Relaxed structures: Pnma Ca3AsN(100) on F-43m GaP(110)

1 cell of Ca3AsN(100) on 3 of GaP(110), with [001] along [1-1-2]; the film is strained by −0.7% and −0.9% in the plane and +0.6% along its normal. The learned potential PET-MAD placed the film on the substrate, for up to three pairs of terminations. DFT then relaxed up to 6 Å on each side of the interface, with the rest of the substrate held and the rest of the film rigid, and the same atoms of each slab alone.

The interface (14 As, 42 Ca, 30 Ga, 14 N and 30 P atoms), relaxed in r2SCAN+rVV10:
130
Lattice="3.8427 5.4344 0 -7.6854 5.4344 0 0 0 56" pbc="T T F"
P -0.006 1.202 7.098
P -3.849 6.637 7.098
P -0.006 6.637 7.098
Ga -1.927 2.338 7.698
Ga -5.77 7.773 7.698
Ga -1.927 7.773 7.698
Ga 0 0.001 9.147
Ga -3.843 5.435 9.147
Ga -0.001 5.435 9.147
P -5.766 4.078 9.233
P -1.923 4.078 9.233
P 1.919 4.078 9.233
P -0.001 1.336 11.124
P -3.843 6.77 11.124
P -0.001 6.77 11.124
Ga -1.92 2.704 11.162
Ga -5.763 8.138 11.162
Ga -1.92 8.138 11.162
Ga 0 0 13.06
P -5.764 4.076 13.06
P -1.921 4.076 13.06
P 1.921 4.076 13.06
Ga -3.843 5.434 13.06
Ga 0 5.434 13.06
P 0 1.359 14.982
Ga -1.921 2.717 14.982
Ga 1.921 2.717 14.982
P -3.843 6.793 14.982
P 0 6.793 14.982
Ga -1.921 8.152 14.982
Ga 0 0 16.903
P -5.764 4.076 16.903
P -1.921 4.076 16.903
P 1.921 4.076 16.903
Ga -3.843 5.434 16.903
Ga 0 5.434 16.903
P 0 1.359 18.825
Ga -1.921 2.717 18.825
Ga 1.921 2.717 18.825
P -3.843 6.793 18.825
P 0 6.793 18.825
Ga -1.921 8.152 18.825
P -5.741 4.096 20.695
P -1.94 4.107 20.732
Ga -3.846 10.85 20.721
P 1.921 4.055 20.752
Ga 0.009 5.434 20.788
Ga -3.843 5.498 20.844
Ga -1.897 8.108 22.543
P -0.051 1.435 22.646
Ga -2.001 2.777 22.646
Ga -5.731 8.144 22.694
P 0.004 6.747 22.772
P -3.806 6.776 22.89
Ga -3.893 10.431 23.988
P -5.696 4.169 24.313
P -1.926 3.936 24.662
P 1.88 3.951 24.719
Ga -0.074 5.377 24.8
Ga -3.834 5.246 25.098
Ca -1.316 1.367 26.101
Ca -2.528 7.745 26.103
N -3.789 5.901 26.902
Ca -5.803 7.301 26.89
As -0.107 6.69 27.303
N -0.174 2.656 27.544
Ca -1.968 4.157 27.463
As -3.9 9.664 27.868
Ca 0.949 4.306 28.851
Ca -3.041 6.904 29.055
Ca -5.122 4.326 29.162
Ca -0.686 1.398 29.353
As -2.114 4.168 30.633
Ca 0.01 7.013 30.749
N -2.04 8.193 30.738
N 1.782 5.478 30.826
As -5.81 6.802 30.95
Ca -4.105 9.39 30.876
Ca 0.587 4.059 32.258
Ca -2.983 6.585 32.259
Ca -1.062 1.15 32.655
Ca -5.177 4.059 32.657
As -0.128 6.833 34.047
N -0.124 2.766 34.139
N -3.968 5.484 34.14
Ca -5.754 7.032 34.108
Ca -2.178 3.936 34.169
As -3.962 9.568 34.228
Ca 0.815 4.381 35.622
Ca -2.755 6.907 35.622
Ca -0.833 1.472 36.02
Ca -4.948 4.381 36.021
As -2.038 4.135 37.41
N 1.797 5.482 37.502
Ca 0.011 7.032 37.532
N -2.045 8.2 37.503
Ca -4.099 9.371 37.473
As -5.891 6.834 37.592
Ca 0.587 4.059 38.986
Ca -2.983 6.585 38.987
Ca -1.062 1.15 39.383
Ca -5.177 4.059 39.385
As -0.128 6.833 40.775
Ca -5.754 7.032 40.836
N -0.124 2.766 40.867
Ca -2.178 3.936 40.896
N -3.968 5.484 40.868
As -3.962 9.568 40.956
Ca 0.815 4.381 42.35
Ca -2.755 6.907 42.35
Ca -0.833 1.472 42.748
Ca -4.948 4.381 42.749
As -2.067 4.172 44.164
N 1.82 5.512 44.196
Ca -0.006 6.991 44.241
N -2.045 8.189 44.183
Ca -4.092 9.378 44.203
As -5.891 6.844 44.292
Ca 0.642 4.035 45.618
Ca -5.017 4.225 45.791
Ca -2.91 6.785 45.972
Ca -1.056 1.22 46.177
As -0.122 6.823 47.356
As -3.965 9.468 47.378
N 0.033 2.971 47.602
Ca -2.096 4.038 47.623
Ca -5.778 6.918 47.643
N -4.146 5.202 47.671
Ca 1.119 4.542 48.728
Ca -1.414 9.079 48.802

The strained slab of Pnma Ca3AsN(100) alone (14 As, 42 Ca and 14 N atoms), relaxed in r2SCAN+rVV10:
70
Lattice="3.8427 5.4344 0 -7.6854 5.4344 0 0 0 35.84" pbc="T T F"
Ca -2.65 7.368 6.612
Ca -1.383 0.987 6.693
N -3.778 5.796 7.728
N -0.283 2.577 7.803
Ca -2.143 4.083 7.777
Ca -5.841 6.94 7.792
As -0.12 6.95 8.024
As -3.961 9.596 8.049
Ca 0.825 4.331 9.249
Ca -5.01 4.191 9.458
Ca -2.936 6.775 9.617
Ca -0.898 1.535 9.794
As -2.044 4.155 11.105
N 1.779 5.482 11.204
As -5.861 6.825 11.229
Ca -0.006 7.036 11.221
N -2.045 8.234 11.216
Ca -4.078 9.442 11.178
Ca 0.586 4.082 12.676
Ca -2.984 6.608 12.677
Ca -1.062 1.172 13.073
Ca -5.178 4.082 13.075
As -0.128 6.856 14.465
Ca -5.755 7.055 14.526
N -0.125 2.788 14.557
Ca -2.179 3.959 14.586
N -3.968 5.507 14.557
As -3.962 9.591 14.646
Ca 0.814 4.404 16.04
Ca -2.755 6.929 16.039
Ca -0.834 1.494 16.437
Ca -4.949 4.404 16.439
As -2.038 4.157 17.828
N 1.796 5.505 17.92
Ca 0.01 7.054 17.95
N -2.046 8.222 17.921
Ca -4.099 9.394 17.89
As -5.891 6.857 18.01
Ca 0.586 4.082 19.403
Ca -2.984 6.608 19.405
Ca -1.062 1.172 19.8
Ca -5.178 4.082 19.803
As -0.128 6.856 21.192
N -0.125 2.788 21.284
Ca -2.179 3.959 21.314
N -3.968 5.507 21.285
Ca -5.755 7.055 21.253
As -3.962 9.591 21.373
Ca 0.814 4.404 22.767
Ca -2.755 6.929 22.767
Ca -0.834 1.494 23.165
Ca -4.949 4.404 23.166
As -2.067 4.195 24.582
N 1.82 5.534 24.614
N -2.045 8.212 24.601
Ca -4.092 9.401 24.62
As -5.892 6.867 24.71
Ca -0.006 7.013 24.658
Ca 0.641 4.057 26.036
Ca -5.017 4.247 26.208
Ca -2.91 6.808 26.39
Ca -1.056 1.242 26.595
As -0.123 6.845 27.774
As -3.966 9.49 27.796
N 0.033 2.993 28.02
Ca -2.097 4.06 28.041
N -4.146 5.224 28.089
Ca -5.778 6.941 28.061
Ca 1.118 4.564 29.145
Ca -1.414 9.102 29.219

The interface (14 As, 42 Ca, 30 Ga, 14 N and 30 P atoms), relaxed in r2SCAN+rVV10:
130
Lattice="3.8427 5.4344 0 -7.6854 5.4344 0 0 0 56" pbc="T T F"
P -0.006 1.202 6.764
P -3.849 6.637 6.764
P -0.006 6.637 6.764
Ga -1.927 2.338 7.364
Ga -5.77 7.773 7.364
Ga -1.927 7.773 7.364
Ga 0 0.001 8.813
Ga -3.843 5.435 8.813
Ga -0.001 5.435 8.813
P -5.766 4.078 8.899
P -1.923 4.078 8.899
P 1.919 4.078 8.899
P -0.001 1.336 10.791
Ga -1.92 2.704 10.828
P -3.843 6.77 10.791
P -0.001 6.77 10.791
Ga -5.763 8.138 10.828
Ga -1.92 8.138 10.828
Ga 0 0 12.727
P -5.764 4.076 12.727
P -1.921 4.076 12.727
P 1.921 4.076 12.727
Ga -3.843 5.434 12.727
Ga 0 5.434 12.727
P 0 1.359 14.648
Ga -1.921 2.717 14.648
Ga 1.921 2.717 14.648
P -3.843 6.793 14.648
P 0 6.793 14.648
Ga -1.921 8.152 14.648
Ga 0 0 16.57
P -5.764 4.076 16.57
P -1.921 4.076 16.57
P 1.921 4.076 16.57
Ga -3.843 5.434 16.57
Ga 0 5.434 16.57
P 0 1.359 18.491
Ga -1.921 2.717 18.491
Ga 1.921 2.717 18.491
P -3.843 6.793 18.491
P 0 6.793 18.491
Ga -1.921 8.152 18.491
P -1.901 4.048 20.448
P 1.942 4.047 20.433
P -5.757 4.096 20.376
Ga -3.821 5.424 20.404
Ga 0.028 5.403 20.373
Ga 0 0.026 20.494
P -3.815 6.831 22.317
P 0.03 6.805 22.288
Ga -1.898 8.18 22.28
Ga -1.848 2.675 22.402
Ga 1.899 2.695 22.385
P 0.027 1.276 22.537
Ga 0.03 5.005 23.718
Ga -3.762 5.182 23.939
P -1.835 9.422 24.215
P 1.958 3.908 24.406
P -1.876 3.954 24.453
Ga -3.76 10.73 24.613
Ca 1.121 5.627 26.63
Ca -2.363 8.091 26.586
As -7.548 5.359 27.196
Ca -5.75 7.907 27.274
Ca -2.101 4.703 27.386
N -3.647 6.59 27.699
N 0.137 3.978 27.819
As 0.026 7.817 28.159
Ca -4.994 5.107 29.092
Ca -0.837 2.199 29.151
Ca -2.767 7.467 29.716
Ca 0.655 5.075 29.763
As -5.69 7.846 31.021
Ca -3.602 2.678 31.112
N 2.038 6.514 31.096
N -1.872 9.253 31.061
Ca -3.911 10.382 31.255
As -1.845 5.168 31.381
Ca -0.63 2.506 32.6
Ca -4.746 5.415 32.602
Ca 1.018 5.416 32.998
Ca -2.551 7.941 33
As -3.758 10.601 34.389
N 0.081 3.8 34.481
Ca -1.975 4.968 34.451
N -3.761 6.516 34.482
Ca -5.55 8.064 34.511
As 0.076 7.866 34.57
Ca -0.858 2.184 35.964
Ca -4.974 5.093 35.964
Ca 0.79 5.094 36.362
Ca -2.78 7.618 36.363
Ca -3.63 2.629 37.815
N 2.002 6.518 37.844
As -5.691 7.865 37.753
N -1.841 9.235 37.845
As -1.838 5.166 37.935
Ca -3.897 10.402 37.874
Ca -0.63 2.506 39.328
Ca -4.746 5.415 39.329
Ca 1.018 5.416 39.725
Ca -2.551 7.941 39.727
As -3.758 10.601 41.117
N 0.081 3.8 41.209
Ca -1.975 4.968 41.178
N -3.761 6.516 41.21
Ca -5.55 8.064 41.239
As 0.076 7.866 41.298
Ca -0.858 2.184 42.692
Ca -4.974 5.093 42.692
Ca 0.79 5.094 43.09
Ca -2.78 7.618 43.091
As -5.679 7.883 44.423
N 2 6.501 44.544
N -1.853 9.227 44.545
Ca -3.656 2.592 44.562
As -1.813 5.197 44.636
Ca -3.891 10.413 44.552
Ca -0.625 2.569 45.945
Ca -4.688 5.44 45.947
Ca 1.102 5.415 46.517
Ca -2.582 8.021 46.519
As 0.178 8.021 47.743
As -3.699 10.687 47.671
N 0.027 3.672 47.914
Ca -1.796 5.224 47.888
N -3.866 6.424 47.916
Ca -5.49 8.151 47.996
Ca -1.065 2.126 49.061
Ca -4.966 4.886 49.064

The strained slab of Pnma Ca3AsN(100) alone (14 As, 42 Ca and 14 N atoms), relaxed in r2SCAN+rVV10:
70
Lattice="3.8427 5.4344 0 -7.6854 5.4344 0 0 0 35.84" pbc="T T F"
Ca 1.337 5.495 6.702
Ca -2.456 8.176 6.703
N 0.233 3.931 7.829
Ca -1.935 4.89 7.761
N -3.562 6.615 7.83
Ca -5.641 7.801 7.869
As -3.767 10.451 7.994
As 0.104 7.773 8.066
Ca -4.849 5.001 9.25
Ca -0.858 2.181 9.25
Ca 0.877 5.014 9.807
Ca -2.757 7.581 9.809
As -5.632 7.812 11.098
Ca -3.554 2.6 11.209
N 2.086 6.513 11.195
N -1.745 9.222 11.196
Ca -3.783 10.429 11.202
As -1.768 5.125 11.308
Ca -0.544 2.492 12.672
Ca -4.66 5.4 12.674
Ca 1.105 5.401 13.069
Ca -2.466 7.927 13.072
Ca -1.889 4.954 14.523
As -3.672 10.587 14.461
N 0.167 3.785 14.553
N -3.675 6.502 14.554
As 0.162 7.852 14.642
Ca -5.464 8.05 14.583
Ca -0.772 2.17 16.036
Ca -4.888 5.079 16.036
Ca 0.876 5.08 16.434
Ca -2.695 7.604 16.435
As -5.605 7.851 17.825
Ca -3.544 2.614 17.887
N 2.089 6.503 17.916
N -1.755 9.22 17.917
Ca -3.811 10.388 17.946
As -1.752 5.151 18.007
Ca -0.544 2.492 19.4
Ca -4.66 5.4 19.401
Ca 1.105 5.401 19.797
Ca -2.466 7.927 19.799
As -3.672 10.587 21.189
N 0.167 3.785 21.281
Ca -1.889 4.954 21.25
N -3.675 6.502 21.282
Ca -5.464 8.05 21.311
As 0.162 7.852 21.37
Ca -0.772 2.17 22.764
Ca -4.888 5.079 22.764
Ca 0.876 5.08 23.162
Ca -2.695 7.604 23.163
As -5.593 7.869 24.495
Ca -3.57 2.578 24.634
N 2.086 6.487 24.616
N -1.767 9.213 24.617
Ca -3.805 10.398 24.624
As -1.727 5.183 24.708
Ca -0.539 2.555 26.017
Ca -4.602 5.425 26.019
Ca 1.188 5.401 26.589
Ca -2.496 8.007 26.59
As -3.612 10.672 27.743
As -3.579 2.572 27.815
N 0.113 3.658 27.986
Ca -1.71 5.21 27.96
N -3.78 6.41 27.988
Ca -5.404 8.136 28.068
Ca -0.979 2.112 29.133
Ca -4.88 4.872 29.136
